Relaxed structures from a DFT study of the gas-phase abstraction Cu(iPr-amd) + H → Cu(CH3CH(CH2)NC(CH3)NCH(CH3)CH3) + H2; iPr-amd: N,N'-diisopropylacetamidinate

They can include metastable forms and fragments. Learned potentials proposed many of the starting structures.

The reactants' complex (8 C, 1 Cu, 18 H and 2 N atoms, doublet), relaxed in ωB97X-D3(BJ):
29
pbc="F F F"
Cu -0.216 -1.65 1.026
C -0.151 1.784 -0.779
H -1.139 2.233 -0.955
H 0.291 1.557 -1.761
H 0.485 2.52 -0.273
C -0.293 0.52 0.03
N -1.118 -0.474 -0.285
C -1.833 -0.568 -1.545
H -2.083 0.447 -1.905
C -3.142 -1.322 -1.316
H -2.932 -2.339 -0.944
H -3.722 -1.41 -2.248
H -3.759 -0.807 -0.563
C -0.974 -1.26 -2.61
H -1.51 -1.342 -3.569
H -0.036 -0.709 -2.785
H -0.709 -2.277 -2.276
N 0.385 0.247 1.135
C 1.541 0.961 1.641
H 1.362 2.049 1.543
C 2.804 0.599 0.853
H 2.987 -0.485 0.926
H 2.694 0.856 -0.213
H 3.687 1.128 1.246
C 1.697 0.642 3.126
H 1.847 -0.44 3.262
H 2.56 1.174 3.556
H 0.792 0.931 3.681
H 0.486 -2.567 2
